Relaxed structures: Fm-3m LiF(100) on I4/mmm Cs2HgO2(001)

9 cells of LiF(100) on 4 of Cs2HgO2(001), with [01-1] along [010]; the film is strained by +3.6% and +3.6% in the plane and −2.0% along its normal. The learned potential PET-MAD placed the film on the substrate, for up to three pairs of terminations. DFT then relaxed up to 6 Å on each side of the interface, with the rest of the substrate held and the rest of the film rigid, and the same atoms of each slab alone.

The interface (24 Cs, 81 F, 12 Hg, 81 Li and 24 O atoms), relaxed in r2SCAN+rVV10:
222
Lattice="8.7154 0 0 0 8.7154 0 0 0 51.84" pbc="T T F"
Cs 2.184 2.185 6.801
Cs 6.542 2.185 6.801
Cs 2.184 6.543 6.801
Cs 6.542 6.543 6.801
O 0.009 0.009 7.359
O 4.367 0.009 7.359
O 0.009 4.367 7.359
O 4.367 4.367 7.359
Hg 0.004 0.004 9.324
Hg 4.362 0.004 9.324
Hg 0.004 4.362 9.324
Hg 4.362 4.362 9.324
O 0 0 11.292
O 4.358 0 11.292
O 0 4.358 11.292
O 4.358 4.358 11.292
Cs 2.179 2.179 11.705
Cs 6.537 2.179 11.705
Cs 2.179 6.537 11.705
Cs 6.537 6.537 11.705
Cs 0 0 14.201
Cs 4.358 0 14.201
Cs 0 4.358 14.201
Cs 4.358 4.358 14.201
O 2.179 2.179 14.615
O 6.537 2.179 14.615
O 2.179 6.537 14.615
O 6.537 6.537 14.615
Hg 2.179 2.179 16.598
Hg 6.537 2.179 16.598
Hg 2.179 6.537 16.598
Hg 6.537 6.537 16.598
O 2.179 2.179 18.582
O 6.537 2.179 18.582
O 2.179 6.537 18.582
O 6.537 6.537 18.582
Cs 0 0 18.995
Cs 4.358 0 18.995
Cs 0 4.358 18.995
Cs 4.358 4.358 18.995
Cs 2.179 2.179 21.491
Cs 6.537 2.179 21.491
Cs 2.179 6.537 21.491
Cs 6.537 6.537 21.491
O 4.359 0.001 21.927
O 8.714 0.002 21.921
O 4.359 4.356 21.93
O 8.714 4.356 21.924
Hg 4.364 0.005 23.893
Hg 8.708 0.006 23.887
Hg 8.709 4.349 23.89
Hg 4.364 4.351 23.896
O 4.365 0.005 25.861
O 8.706 0.006 25.855
O 4.364 4.348 25.865
O 8.707 4.347 25.858
Cs 2.176 6.536 26.188
Cs 2.178 2.176 26.287
Cs 6.536 2.176 26.345
Cs 6.539 6.535 26.286
F 2.245 0.709 29.319
F 2.246 3.577 29.317
Li 0.76 5.016 29.33
Li 3.733 5.016 29.318
F 2.246 6.502 29.289
F 5.172 6.503 29.316
F 8.04 6.502 29.319
Li 0.761 7.988 29.335
Li 3.732 7.988 29.324
F 5.177 0.713 29.373
F 8.037 0.713 29.38
Li 0.759 2.142 29.423
Li 3.733 2.142 29.414
F 5.177 3.573 29.371
F 8.037 3.573 29.377
Li 6.609 5.015 29.416
Li 6.609 7.989 29.421
Li 6.61 2.142 29.499
Li 2.249 6.501 31.25
Li 2.249 0.682 31.284
Li 5.145 0.683 31.32
Li 8.066 0.683 31.324
F 0.798 2.144 31.324
F 3.698 2.144 31.32
Li 2.249 3.606 31.282
Li 5.145 3.605 31.318
Li 8.066 3.604 31.322
F 0.795 5.048 31.289
F 3.701 5.048 31.285
F 6.606 5.051 31.32
Li 5.143 6.501 31.281
Li 8.067 6.501 31.285
F 0.795 7.954 31.29
F 3.701 7.955 31.287
F 6.606 7.951 31.323
F 6.606 2.144 31.361
Li 0.801 5.054 33.25
Li 3.696 5.054 33.249
F 2.249 6.501 33.245
Li 3.696 7.948 33.249
F 2.249 0.686 33.254
F 5.148 0.686 33.264
F 8.063 0.686 33.265
Li 0.802 2.144 33.26
Li 3.695 2.144 33.258
Li 6.605 2.144 33.272
F 2.249 3.601 33.254
F 5.148 3.602 33.264
F 8.063 3.602 33.265
Li 6.605 5.055 33.259
F 5.148 6.501 33.253
F 8.063 6.501 33.254
Li 0.801 7.948 33.25
Li 6.605 7.947 33.259
Li 2.248 0.691 35.205
Li 5.153 0.691 35.205
Li 8.058 0.691 35.205
F 0.795 2.144 35.205
F 3.701 2.144 35.205
F 6.606 2.144 35.205
Li 2.248 3.596 35.205
Li 5.153 3.596 35.205
Li 8.058 3.596 35.205
F 0.795 5.049 35.205
F 3.701 5.049 35.205
F 6.606 5.049 35.205
Li 2.248 6.501 35.205
Li 5.153 6.501 35.205
Li 8.058 6.501 35.205
F 0.795 7.954 35.205
F 3.701 7.954 35.205
F 6.606 7.954 35.205
F 2.248 0.691 37.149
F 5.153 0.691 37.149
F 8.058 0.691 37.149
Li 0.795 2.144 37.149
Li 3.701 2.144 37.149
Li 6.606 2.144 37.149
F 2.248 3.596 37.149
F 5.153 3.596 37.149
F 8.058 3.596 37.149
Li 0.795 5.049 37.149
Li 3.701 5.049 37.149
Li 6.606 5.049 37.149
F 2.248 6.501 37.149
F 5.153 6.501 37.149
F 8.058 6.501 37.149
Li 0.795 7.954 37.149
Li 3.701 7.954 37.149
Li 6.606 7.954 37.149
Li 2.248 0.691 39.094
Li 5.153 0.691 39.094
Li 8.058 0.691 39.094
F 0.795 2.144 39.094
F 3.701 2.144 39.094
F 6.606 2.144 39.094
Li 2.248 3.596 39.094
Li 5.153 3.596 39.094
Li 8.058 3.596 39.094
F 0.795 5.049 39.094
F 3.701 5.049 39.094
F 6.606 5.049 39.094
Li 2.248 6.501 39.094
Li 5.153 6.501 39.094
Li 8.058 6.501 39.094
F 0.795 7.954 39.094
F 3.701 7.954 39.094
F 6.606 7.954 39.094
F 2.248 0.691 41.038
F 5.153 0.691 41.038
F 8.058 0.691 41.038
Li 0.795 2.144 41.038
Li 3.701 2.144 41.038
Li 6.606 2.144 41.038
F 2.248 3.596 41.038
F 5.153 3.596 41.038
F 8.058 3.596 41.038
Li 0.795 5.049 41.038
Li 3.701 5.049 41.038
Li 6.606 5.049 41.038
F 2.248 6.501 41.038
F 5.153 6.501 41.038
F 8.058 6.501 41.038
Li 0.795 7.954 41.038
Li 3.701 7.954 41.038
Li 6.606 7.954 41.038
Li 2.259 0.697 42.997
Li 5.164 0.697 42.997
Li 8.069 0.697 42.997
F 0.796 2.141 42.986
F 3.701 2.141 42.986
F 6.606 2.141 42.986
Li 2.259 3.603 42.997
Li 5.164 3.603 42.997
Li 8.069 3.603 42.997
F 0.796 5.046 42.986
F 3.701 5.046 42.986
F 6.606 5.046 42.986
Li 2.259 6.508 42.997
Li 5.164 6.508 42.997
Li 8.069 6.508 42.997
F 0.796 7.952 42.986
F 3.701 7.952 42.986
F 6.606 7.952 42.986
Li 0.797 2.143 44.897
Li 3.703 2.143 44.897
Li 6.608 2.143 44.897
Li 0.797 5.048 44.897
Li 3.703 5.048 44.897
Li 6.608 5.048 44.897
Li 0.797 7.954 44.897
Li 3.703 7.954 44.897
Li 6.608 7.954 44.897
F 2.252 0.69 44.975
F 5.157 0.69 44.975
F 8.062 0.69 44.975
F 2.252 3.595 44.975
F 5.157 3.595 44.975
F 8.062 3.595 44.975
F 2.252 6.5 44.975
F 5.157 6.5 44.975
F 8.062 6.5 44.975

The strained slab of Fm-3m LiF(100) alone (81 F and 81 Li atoms), relaxed in r2SCAN+rVV10:
162
Lattice="8.7154 0 0 0 8.7154 0 0 0 28.8" pbc="T T F"
F 2.249 0.691 6.589
F 5.156 0.691 6.589
F 8.061 0.691 6.589
Li 0.79 2.136 6.649
Li 3.7 2.144 6.649
Li 6.605 2.142 6.649
F 2.253 3.598 6.59
F 5.156 3.597 6.589
F 8.061 3.595 6.589
Li 0.797 5.045 6.648
Li 3.701 5.047 6.649
Li 6.607 5.046 6.648
F 2.252 6.502 6.59
F 5.157 6.502 6.59
F 8.063 6.501 6.589
Li 0.796 7.95 6.649
Li 3.702 7.951 6.648
Li 6.605 7.954 6.649
Li 2.246 0.691 8.549
Li 2.247 3.595 8.549
Li 2.249 6.5 8.548
Li 8.059 6.498 8.549
Li 5.149 0.689 8.55
Li 8.056 0.686 8.553
F 0.798 2.144 8.563
F 3.703 2.144 8.563
F 6.608 2.144 8.563
Li 5.153 3.598 8.551
Li 8.057 3.593 8.551
F 0.799 5.049 8.563
F 3.705 5.05 8.563
F 6.609 5.049 8.563
Li 5.152 6.5 8.55
F 0.798 7.954 8.563
F 3.704 7.955 8.563
F 6.609 7.954 8.563
F 2.25 0.692 10.509
F 5.156 0.692 10.508
F 8.061 0.691 10.509
Li 0.792 2.144 10.51
Li 3.696 2.145 10.509
Li 6.6 2.144 10.509
F 2.251 3.597 10.508
F 5.155 3.597 10.509
F 8.061 3.597 10.509
Li 0.795 5.05 10.509
Li 3.699 5.05 10.51
Li 6.606 5.05 10.51
F 2.251 6.502 10.509
F 5.156 6.502 10.509
F 8.061 6.501 10.509
Li 0.795 7.954 10.51
Li 3.697 7.954 10.51
Li 6.604 7.955 10.509
Li 2.249 0.693 12.458
Li 5.154 0.693 12.458
Li 8.059 0.693 12.458
F 0.796 2.145 12.458
F 3.701 2.145 12.458
F 6.606 2.145 12.458
Li 2.249 3.598 12.458
Li 5.154 3.598 12.458
Li 8.059 3.598 12.458
F 0.796 5.05 12.458
F 3.701 5.05 12.458
F 6.606 5.05 12.458
Li 2.249 6.503 12.458
Li 5.154 6.503 12.458
Li 8.059 6.503 12.458
F 0.796 7.955 12.458
F 3.701 7.955 12.458
F 6.606 7.955 12.458
F 2.249 0.693 14.403
F 5.154 0.693 14.403
F 8.059 0.693 14.403
Li 0.796 2.145 14.403
Li 3.701 2.145 14.403
Li 6.606 2.145 14.403
F 2.249 3.598 14.403
F 5.154 3.598 14.403
F 8.059 3.598 14.403
Li 0.796 5.05 14.403
Li 3.701 5.05 14.403
Li 6.606 5.05 14.403
F 2.249 6.503 14.403
F 5.154 6.503 14.403
F 8.059 6.503 14.403
Li 0.796 7.955 14.403
Li 3.701 7.955 14.403
Li 6.606 7.955 14.403
Li 2.249 0.693 16.347
Li 5.154 0.693 16.347
Li 8.059 0.693 16.347
F 0.796 2.145 16.347
F 3.701 2.145 16.347
F 6.606 2.145 16.347
Li 2.249 3.598 16.347
Li 5.154 3.598 16.347
Li 8.059 3.598 16.347
F 0.796 5.05 16.347
F 3.701 5.05 16.347
F 6.606 5.05 16.347
Li 2.249 6.503 16.347
Li 5.154 6.503 16.347
Li 8.059 6.503 16.347
F 0.796 7.955 16.347
F 3.701 7.955 16.347
F 6.606 7.955 16.347
F 2.249 0.693 18.291
F 5.154 0.693 18.291
F 8.059 0.693 18.291
Li 0.796 2.145 18.291
Li 3.701 2.145 18.291
Li 6.606 2.145 18.291
F 2.249 3.598 18.291
F 5.154 3.598 18.291
F 8.059 3.598 18.291
Li 0.796 5.05 18.291
Li 3.701 5.05 18.291
Li 6.606 5.05 18.291
F 2.249 6.503 18.291
F 5.154 6.503 18.291
F 8.059 6.503 18.291
Li 0.796 7.955 18.291
Li 3.701 7.955 18.291
Li 6.606 7.955 18.291
Li 2.26 0.699 20.25
Li 5.165 0.699 20.25
Li 8.07 0.699 20.25
F 0.796 2.143 20.239
F 3.701 2.143 20.239
F 6.606 2.143 20.239
Li 2.26 3.604 20.25
Li 5.165 3.604 20.25
Li 8.07 3.604 20.25
F 0.796 5.048 20.239
F 3.701 5.048 20.239
F 6.606 5.048 20.239
Li 2.26 6.509 20.25
Li 5.165 6.509 20.25
Li 8.07 6.509 20.25
F 0.796 7.953 20.239
F 3.701 7.953 20.239
F 6.606 7.953 20.239
F 2.253 0.691 22.228
F 5.158 0.691 22.228
F 8.063 0.691 22.228
Li 0.798 2.145 22.15
Li 3.703 2.145 22.15
Li 6.608 2.145 22.15
F 2.253 3.596 22.228
F 5.158 3.596 22.228
F 8.063 3.596 22.228
Li 0.798 5.05 22.15
Li 3.703 5.05 22.15
Li 6.608 5.05 22.15
F 2.253 6.501 22.228
F 5.158 6.501 22.228
F 8.063 6.501 22.228
Li 0.798 7.955 22.15
Li 3.703 7.955 22.15
Li 6.608 7.955 22.15
